Relaxed structures: P63/mmc Mg(0001) on Fd-3m La2Hf2O7(110)

20 cells of Mg(0001) on 2 of La2Hf2O7(110), with [10-10] along [001]; the film is strained by −1.4% and −3.3% in the plane and +1.2% along its normal. The learned potential PET-MAD placed the film on the substrate, for up to three pairs of terminations. DFT then relaxed up to 6 Å on each side of the interface, with the rest of the substrate held and the rest of the film rigid, and the same atoms of each slab alone.

The interface (Hf40La40Mg100O140), relaxed in r2SCAN+rVV10:
320
Lattice="0 10.7363 0 -15.1834 0 0 0 0 46.08" pbc="T T F"
O -13.496 8.109 6.895
O -9.279 8.106 6.9
O -5.904 8.109 6.895
O -1.687 8.106 6.9
La -11.394 9.571 7.105
La -3.802 9.571 7.105
Hf -7.594 9.229 7.239
Hf -0.002 9.229 7.239
O -13.708 0.012 7.456
O -9.066 0.011 7.454
O -6.116 0.012 7.456
O -1.474 0.011 7.454
O -11.387 0.723 8.733
O -3.795 0.723 8.733
La -13.259 6.697 8.867
La -9.515 6.697 8.865
La -5.667 6.697 8.867
La -1.923 6.697 8.865
O -11.39 8.301 8.922
O -3.799 8.301 8.922
O -7.591 2.124 8.986
O 0 2.124 8.986
O -11.387 5.185 8.976
O -3.796 5.185 8.976
O -7.591 5.505 9.004
O 0.001 5.505 9.004
Hf -13.378 1.203 9.056
Hf -9.396 1.2 9.056
Hf -5.787 1.203 9.056
Hf -1.804 1.2 9.056
O -15.182 8.545 9.05
O -7.59 8.545 9.05
O -12.928 2.701 10.421
O -9.848 2.703 10.418
O -5.336 2.701 10.421
O -2.256 2.703 10.418
O -13.602 10.7 10.558
O -9.174 10.699 10.56
O -6.011 10.7 10.558
O -1.582 10.699 10.56
La -7.593 4.045 10.721
La -0.002 4.045 10.721
Hf -11.389 4.097 10.747
Hf -3.797 4.097 10.747
Hf -7.592 9.323 10.948
Hf 0 9.323 10.948
La -11.388 9.255 10.963
La -3.796 9.255 10.963
O -12.947 5.364 11.244
O -9.829 5.362 11.246
O -5.355 5.364 11.244
O -2.237 5.362 11.246
O -13.604 8.074 11.235
O -9.17 8.072 11.232
O -6.013 8.074 11.235
O -1.578 8.072 11.232
O -11.387 0 12.768
O -3.796 0 12.768
La -13.285 1.342 12.768
La -9.49 1.342 12.768
La -5.694 1.342 12.768
La -1.898 1.342 12.768
O -7.592 2.684 12.768
O 0 2.684 12.768
O -11.387 3.165 12.768
O -3.796 3.165 12.768
O -7.592 5.849 12.768
O 0 5.849 12.768
Hf -13.285 6.71 12.768
Hf -9.49 6.71 12.768
Hf -5.694 6.71 12.768
Hf -1.898 6.71 12.768
O -11.387 7.572 12.768
O -3.796 7.572 12.768
O -7.592 10.256 12.768
O 0 10.256 12.768
O -12.946 5.368 14.326
O -9.829 5.368 14.326
O -5.354 5.368 14.326
O -2.238 5.368 14.326
O -13.625 8.052 14.326
O -9.15 8.052 14.326
O -6.034 8.052 14.326
O -1.558 8.052 14.326
Hf -11.387 4.026 14.665
La -7.592 4.026 14.665
Hf -3.796 4.026 14.665
La 0 4.026 14.665
La -11.387 9.394 14.665
Hf -7.592 9.394 14.665
La -3.796 9.394 14.665
Hf 0 9.394 14.665
O -13.625 0 15.005
O -9.15 0 15.005
O -6.034 0 15.005
O -1.558 0 15.005
O -12.946 2.684 15.005
O -9.829 2.684 15.005
O -5.354 2.684 15.005
O -2.238 2.684 15.005
O -11.387 0.481 16.563
O -3.796 0.481 16.563
Hf -13.285 1.342 16.563
Hf -9.49 1.342 16.563
Hf -5.694 1.342 16.563
Hf -1.898 1.342 16.563
O -7.592 2.203 16.563
O 0 2.203 16.563
O -11.387 4.887 16.563
O -3.796 4.887 16.563
O -7.592 5.368 16.563
O 0 5.368 16.563
La -13.285 6.71 16.563
La -9.49 6.71 16.563
La -5.694 6.71 16.563
La -1.898 6.71 16.563
O -11.387 8.052 16.563
O -3.796 8.052 16.563
O -7.592 8.533 16.563
O 0 8.533 16.563
O -13.625 0 18.121
O -9.15 0 18.121
O -6.034 0 18.121
O -1.558 0 18.121
O -12.946 2.684 18.121
O -9.829 2.684 18.121
O -5.354 2.684 18.121
O -2.238 2.684 18.121
Hf -11.387 4.026 18.461
La -7.592 4.026 18.461
Hf -3.796 4.026 18.461
La 0 4.026 18.461
La -11.387 9.394 18.461
Hf -7.592 9.394 18.461
La -3.796 9.394 18.461
Hf 0 9.394 18.461
O -12.946 5.368 18.801
O -9.829 5.368 18.801
O -5.354 5.368 18.801
O -2.238 5.368 18.801
O -13.625 8.052 18.801
O -9.15 8.052 18.801
O -6.034 8.052 18.801
O -1.558 8.052 18.801
La -13.249 1.398 20.343
La -9.505 1.399 20.335
La -5.678 1.399 20.335
La -1.934 1.398 20.343
O -7.592 5.883 20.331
O 0 5.86 20.316
Hf -13.305 6.676 20.344
Hf -1.878 6.676 20.343
O -7.592 2.711 20.374
O 0 2.679 20.367
O -11.41 3.177 20.368
O -3.773 3.177 20.368
Hf -9.483 6.68 20.35
Hf -5.7 6.679 20.35
O -11.403 7.574 20.367
O -3.78 7.574 20.367
O 0 10.167 20.419
O -7.592 10.267 20.36
O -11.388 10.729 20.372
O -3.795 10.729 20.372
O -12.962 5.362 21.905
O -9.842 5.357 21.863
O -5.341 5.358 21.863
O -2.221 5.362 21.905
O -9.165 8.062 21.892
O -6.018 8.062 21.892
O -13.649 8.01 21.958
O -1.534 8.01 21.958
La -11.379 9.226 22.175
La -3.805 9.226 22.175
Hf -7.592 9.323 22.202
Hf 0 9.314 22.286
La 0 3.977 22.398
Hf -11.377 4.088 22.36
La -7.592 4.098 22.374
Hf -3.806 4.088 22.36
O -12.967 2.702 22.62
O -9.813 2.729 22.574
O -5.371 2.729 22.574
O -2.217 2.702 22.62
O -13.568 10.69 22.595
O -9.2 10.725 22.554
O -5.983 10.725 22.554
O -1.615 10.69 22.596
Hf -13.351 1.256 24.047
Hf -9.385 1.308 23.995
Hf -5.798 1.308 23.995
Hf -1.832 1.255 24.048
O -7.592 2.229 24.099
O -11.388 5.124 24.12
O -3.795 5.124 24.12
O -7.592 5.54 24.106
O 0 5.462 24.086
La -13.233 6.587 24.126
La -1.95 6.587 24.126
O -7.592 8.541 24.095
O 0 2.118 24.163
La -9.521 6.698 24.323
La -5.662 6.698 24.323
O -11.479 8.247 24.258
O -3.704 8.247 24.258
O 0 8.468 24.338
O -11.361 1.001 24.422
O -3.822 1.002 24.423
O -9.054 0.014 25.499
O -6.13 0.014 25.499
O -13.618 10.632 25.526
O -1.565 10.632 25.526
Hf -7.592 9.343 25.932
La -11.199 9.821 26.016
La -3.984 9.821 26.015
Hf 0 9.484 26.076
O -9.263 8.128 26.22
O -5.92 8.128 26.22
O -13.782 8.562 27.412
O -1.399 8.562 27.413
Mg -9.208 7.618 28.176
Mg -5.974 7.618 28.176
Mg 0.001 7.455 28.437
Mg 0.001 2.014 28.522
Mg -13.675 4.727 28.548
Mg -1.506 4.727 28.548
Mg -10.646 4.85 28.531
Mg -7.59 4.888 28.55
Mg -4.535 4.851 28.531
Mg -12.265 7.536 28.535
Mg -2.916 7.536 28.535
Mg -12.111 2.092 28.621
Mg -9.099 2.139 28.597
Mg -6.081 2.139 28.598
Mg -3.07 2.093 28.621
Mg -13.603 10.18 28.77
Mg -1.578 10.18 28.77
Mg -7.59 10.238 29.005
Mg -10.602 10.24 29.164
Mg -4.578 10.24 29.164
Mg -9.124 5.756 31.241
Mg -6.057 5.756 31.242
Mg 0.001 5.759 31.205
Mg 0.001 0.359 31.33
Mg -13.676 3.053 31.262
Mg -10.633 3.071 31.278
Mg -7.59 3.09 31.264
Mg -4.547 3.071 31.278
Mg -1.505 3.053 31.262
Mg -12.165 5.739 31.258
Mg -3.015 5.739 31.258
Mg -13.664 8.424 31.344
Mg -7.59 8.385 31.307
Mg -1.517 8.424 31.344
Mg -10.63 8.375 31.38
Mg -4.551 8.375 31.379
Mg -12.183 0.395 31.452
Mg -9.104 0.41 31.479
Mg -6.077 0.41 31.479
Mg -2.997 0.395 31.452
Mg -12.145 2.139 33.928
Mg -9.109 2.139 33.928
Mg -6.072 2.139 33.928
Mg -3.035 2.139 33.928
Mg 0.001 2.139 33.928
Mg -13.664 4.823 33.928
Mg -10.627 4.823 33.928
Mg -7.59 4.823 33.928
Mg -4.554 4.823 33.928
Mg -1.517 4.823 33.928
Mg -12.145 7.507 33.928
Mg -9.109 7.507 33.928
Mg -6.072 7.507 33.928
Mg -3.035 7.507 33.928
Mg 0.001 7.507 33.928
Mg -13.664 10.191 33.928
Mg -10.627 10.191 33.928
Mg -7.59 10.191 33.928
Mg -4.554 10.191 33.928
Mg -1.517 10.191 33.928
Mg -12.145 0.38 36.55
Mg -9.109 0.38 36.55
Mg -6.072 0.38 36.55
Mg -3.035 0.38 36.55
Mg 0.001 0.38 36.55
Mg -13.664 3.064 36.55
Mg -10.627 3.064 36.55
Mg -7.59 3.064 36.55
Mg -4.554 3.064 36.55
Mg -1.517 3.064 36.55
Mg -12.145 5.748 36.55
Mg -9.109 5.748 36.55
Mg -6.072 5.748 36.55
Mg -3.035 5.748 36.55
Mg 0.001 5.748 36.55
Mg -13.664 8.432 36.55
Mg -10.627 8.432 36.55
Mg -7.59 8.432 36.55
Mg -4.554 8.432 36.55
Mg -1.517 8.432 36.55
Mg -12.146 2.139 39.195
Mg -9.109 2.139 39.195
Mg -6.073 2.139 39.195
Mg -3.036 2.139 39.195
Mg 0.001 2.139 39.195
Mg -13.664 4.823 39.195
Mg -10.628 4.823 39.195
Mg -7.591 4.823 39.195
Mg -4.554 4.823 39.195
Mg -1.518 4.823 39.195
Mg -12.146 7.507 39.195
Mg -9.109 7.507 39.195
Mg -6.073 7.507 39.195
Mg -3.036 7.507 39.195
Mg 0.001 7.507 39.195
Mg -13.664 10.191 39.195
Mg -10.628 10.191 39.195
Mg -7.591 10.191 39.195
Mg -4.554 10.191 39.195
Mg -1.518 10.191 39.195

The strained slab of P63/mmc Mg(0001) alone (Mg100), relaxed in r2SCAN+rVV10:
100
Lattice="0 10.7363 0 -15.1834 0 0 0 0 24" pbc="T T F"
Mg -12.146 2.137 6.736
Mg -9.109 2.138 6.742
Mg -6.073 2.137 6.737
Mg -3.037 2.138 6.741
Mg 0 2.135 6.738
Mg -13.665 4.821 6.735
Mg -10.629 4.822 6.741
Mg -7.59 4.821 6.737
Mg -4.555 4.822 6.739
Mg -1.519 4.823 6.743
Mg -12.148 7.505 6.741
Mg -9.111 7.506 6.736
Mg -6.072 7.507 6.746
Mg -3.038 7.507 6.737
Mg -0.001 7.505 6.738
Mg -13.665 10.189 6.739
Mg -10.628 10.188 6.738
Mg -7.591 10.189 6.742
Mg -4.555 10.192 6.739
Mg -1.519 10.19 6.74
Mg -15.181 0.384 9.383
Mg -12.144 0.384 9.381
Mg -9.109 0.384 9.384
Mg -6.072 0.383 9.382
Mg -3.033 0.383 9.385
Mg -13.664 3.068 9.38
Mg -10.627 3.068 9.384
Mg -7.59 3.067 9.382
Mg -4.554 3.067 9.383
Mg -1.517 3.067 9.383
Mg -12.148 5.751 9.383
Mg -9.109 5.752 9.382
Mg -6.072 5.751 9.384
Mg -3.036 5.752 9.383
Mg 0.001 5.752 9.383
Mg -13.664 8.437 9.384
Mg -10.627 8.434 9.382
Mg -7.591 8.433 9.383
Mg -4.553 8.438 9.382
Mg -1.517 8.434 9.381
Mg -12.146 2.135 11.998
Mg -9.109 2.135 11.998
Mg -6.073 2.135 11.998
Mg -3.036 2.135 11.998
Mg 0.001 2.135 11.998
Mg -13.664 4.819 11.998
Mg -10.628 4.819 11.998
Mg -7.591 4.819 11.998
Mg -4.554 4.819 11.998
Mg -1.518 4.819 11.998
Mg -12.146 7.503 11.998
Mg -9.109 7.503 11.998
Mg -6.073 7.503 11.998
Mg -3.036 7.503 11.998
Mg 0.001 7.503 11.998
Mg -13.664 10.187 11.998
Mg -10.628 10.187 11.998
Mg -7.591 10.187 11.998
Mg -4.554 10.187 11.998
Mg -1.518 10.187 11.998
Mg -12.146 0.375 14.62
Mg -9.109 0.375 14.62
Mg -6.073 0.375 14.62
Mg -3.036 0.375 14.62
Mg 0.001 0.375 14.62
Mg -13.664 3.059 14.62
Mg -10.628 3.059 14.62
Mg -7.591 3.059 14.62
Mg -4.554 3.059 14.62
Mg -1.518 3.059 14.62
Mg -12.146 5.743 14.62
Mg -9.109 5.743 14.62
Mg -6.073 5.743 14.62
Mg -3.036 5.743 14.62
Mg 0.001 5.743 14.62
Mg -13.664 8.427 14.62
Mg -10.628 8.427 14.62
Mg -7.591 8.427 14.62
Mg -4.554 8.427 14.62
Mg -1.518 8.427 14.62
Mg -12.147 2.135 17.265
Mg -9.11 2.135 17.265
Mg -6.073 2.135 17.265
Mg -3.037 2.135 17.265
Mg 0 2.135 17.265
Mg -13.665 4.819 17.265
Mg -10.628 4.819 17.265
Mg -7.592 4.819 17.265
Mg -4.555 4.819 17.265
Mg -1.518 4.819 17.265
Mg -12.147 7.503 17.265
Mg -9.11 7.503 17.265
Mg -6.073 7.503 17.265
Mg -3.037 7.503 17.265
Mg 0 7.503 17.265
Mg -13.665 10.187 17.265
Mg -10.628 10.187 17.265
Mg -7.592 10.187 17.265
Mg -4.555 10.187 17.265
Mg -1.518 10.187 17.265
